Relaxed crystal structures

Li2MnO2F (C2/m), relaxed in r2SCAN+U:
{"group": "C2/m", "cell": {"a": 5.316, "b": 2.817, "c": 14.273, "beta": 94.53}, "sites": [["Li", "2a", 0, 0, 0], ["Li", "2c", 0, 0, 0.5], ["Li", "4i", 0.3416, 0, 0.1595], ["Mn", "4i", 0.3273, 0, 0.6701], ["O", "4i", 0.0293, 0, 0.2506], ["O", "4i", 0.3164, 0, 0.4091], ["F", "4i", 0.3262, 0, 0.9203]]}

MnTaO3F3 (R3), relaxed in r2SCAN+U:
{"group": "R3", "cell": {"a": 5.096, "c": 13.27}, "sites": [["Mn", "3a", 0, 0, 0], ["Ta", "3a", 0, 0, 0.4742], ["O", "9b", 0.0599, 0.319, 0.0728], ["F", "9b", 0.9299, 0.6707, 0.9106]]}

MnWO3F3 (P1), relaxed in r2SCAN+U:
{"group": "P1", "cell": {"a": 5.091, "b": 5.176, "c": 5.331, "alpha": 61.74, "beta": 89.93, "gamma": 61.6}, "sites": [["Mn", "1a", 0, 0, 0], ["W", "1a", 0.4778, 0.0436, 0.429], ["O", "1a", 0.1459, 0.1086, 0.235], ["O", "1a", 0.3705, 0.4748, 0.2667], ["O", "1a", 0.7517, 0.9043, 0.2418], ["F", "1a", 0.2505, 0.0969, 0.746], ["F", "1a", 0.6303, 0.5471, 0.7381], ["F", "1a", 0.8399, 0.9105, 0.7471]]}

MnTaO2F4 (P1), relaxed in r2SCAN+U:
{"group": "P1", "cell": {"a": 5.191, "b": 5.359, "c": 5.372, "alpha": 61.77, "beta": 89.82, "gamma": 62.26}, "sites": [["Mn", "1a", 0, 0, 0], ["Ta", "1a", 0.4943, -0.0001, 0.4504], ["O", "1a", 0.1658, 0.0745, 0.2401], ["F", "1a", 0.3605, 0.4674, 0.2702], ["O", "1a", 0.7549, 0.9198, 0.2341], ["F", "1a", 0.2563, 0.0743, 0.7513], ["F", "1a", 0.6505, 0.5323, 0.7398], ["F", "1a", 0.8302, 0.9312, 0.741]]}

MnVO2F4 (P1), relaxed in r2SCAN+U:
{"group": "P1", "cell": {"a": 4.942, "b": 5.055, "c": 5.211, "alpha": 61.91, "beta": 89.69, "gamma": 61.87}, "sites": [["Mn", "1a", 0, 0, 0], ["V", "1a", 0.4857, -0.0009, 0.4501], ["O", "1a", 0.1529, 0.0931, 0.2602], ["F", "1a", 0.3841, 0.455, 0.2911], ["O", "1a", 0.7379, 0.9032, 0.2539], ["F", "1a", 0.2557, 0.1042, 0.7575], ["F", "1a", 0.6191, 0.5433, 0.7494], ["F", "1a", 0.8568, 0.8954, 0.7564]]}

MnMoO3F3 (P1), relaxed in r2SCAN+U:
{"group": "P1", "cell": {"a": 5.084, "b": 5.142, "c": 5.323, "alpha": 61.75, "beta": 89.88, "gamma": 61.55}, "sites": [["Mn", "1a", 0, 0, 0], ["Mo", "1a", 0.4808, 0.0368, 0.4316], ["O", "1a", 0.1488, 0.1034, 0.2427], ["O", "1a", 0.3792, 0.462, 0.2816], ["O", "1a", 0.7546, 0.8956, 0.2483], ["F", "1a", 0.2527, 0.0945, 0.7564], ["F", "1a", 0.632, 0.5382, 0.7492], ["F", "1a", 0.853, 0.8975, 0.7568]]}

MnSbO2F4 (P1), relaxed in r2SCAN+U:
{"group": "P1", "cell": {"a": 4.919, "b": 5.091, "c": 5.3, "alpha": 62.57, "beta": 89.93, "gamma": 63.25}, "sites": [["Mn", "1a", 0, 0, 0], ["Sb", "1a", 0.4953, 0.0029, 0.4435], ["O", "1a", 0.1087, 0.1479, 0.2149], ["F", "1a", 0.4118, 0.4702, 0.2503], ["O", "1a", 0.7692, 0.8514, 0.2306], ["F", "1a", 0.2661, 0.1085, 0.7254], ["F", "1a", 0.5963, 0.537, 0.7186], ["F", "1a", 0.8507, 0.9039, 0.7182]]}

MnVO3F3 (R3), relaxed in r2SCAN+U:
{"group": "R3", "cell": {"a": 4.855, "c": 12.926}, "sites": [["Mn", "3a", 0, 0, 0], ["V", "3a", 0, 0, 0.4729], ["O", "9b", 0.05, 0.3318, 0.0815], ["F", "9b", 0.9473, 0.6665, 0.9165]]}

MnVO2F4 (P1), relaxed in r2SCAN+U:
{"group": "P1", "cell": {"a": 5.055, "b": 5.14, "c": 5.39, "alpha": 59.27, "beta": 87.11, "gamma": 57.98}, "sites": [["Mn", "1a", 0, 0, 0], ["V", "1a", 0.5152, 0.0356, 0.4501], ["F", "1a", 0.1609, 0.0929, 0.2912], ["O", "1a", 0.3587, 0.484, 0.254], ["O", "1a", 0.7541, 0.8927, 0.2602], ["F", "1a", 0.2479, 0.1003, 0.7565], ["F", "1a", 0.6401, 0.4981, 0.7575], ["F", "1a", 0.8377, 0.8698, 0.7493]]}

MnTiO2F4 (P1), relaxed in r2SCAN+U:
{"group": "P1", "cell": {"a": 4.935, "b": 5.022, "c": 5.188, "alpha": 61.79, "beta": 89.86, "gamma": 60.07}, "sites": [["Mn", "1a", 0, 0, 0], ["Ti", "1a", 0.4942, 0, 0.4471], ["O", "1a", 0.1369, 0.104, 0.2325], ["F", "1a", 0.3601, 0.5143, 0.2296], ["O", "1a", 0.759, 0.8945, 0.2285], ["F", "1a", 0.2521, 0.1043, 0.7406], ["F", "1a", 0.647, 0.4859, 0.744], ["F", "1a", 0.8612, 0.8989, 0.7371]]}

MnMoO4F2 (P1), relaxed in r2SCAN+U:
{"group": "P1", "cell": {"a": 5.085, "b": 4.958, "c": 5.316, "alpha": 60.07, "beta": 89.47, "gamma": 59.47}, "sites": [["Mn", "1a", 0, 0, 0], ["Mo", "1a", 0.4878, 0.0007, 0.4426], ["O", "1a", 0.1389, 0.1096, 0.2362], ["O", "1a", 0.3553, 0.4917, 0.2654], ["O", "1a", 0.7596, 0.8842, 0.2439], ["F", "1a", 0.2452, 0.1061, 0.7553], ["O", "1a", 0.6574, 0.5029, 0.7575], ["F", "1a", 0.87, 0.8937, 0.7568]]}

MnVO3F3 (R3), relaxed in PBEsol:
{"group": "R3", "cell": {"a": 4.928, "c": 12.803}, "sites": [["Mn", "3a", 0, 0, 0], ["V", "3a", 0, 0, 0.473], ["O", "9b", 0.0699, 0.331, 0.0787], ["F", "9b", 0.9347, 0.6673, 0.9142]]}

MnVO3F3 (P1), relaxed in PBEsol:
{"group": "P1", "cell": {"a": 4.977, "b": 4.927, "c": 5.113, "alpha": 61.23, "beta": 90.56, "gamma": 59.96}, "sites": [["Mn", "1a", 0, 0, 0], ["V", "1a", 0.5416, 0.0353, 0.4731], ["F", "1a", 0.1487, 0.1122, 0.2485], ["O", "1a", 0.3378, 0.5152, 0.2475], ["O", "1a", 0.7569, 0.9167, 0.2474], ["F", "1a", 0.2401, 0.1173, 0.7503], ["F", "1a", 0.6426, 0.5193, 0.7489], ["O", "1a", 0.8416, 0.9267, 0.7466]]}
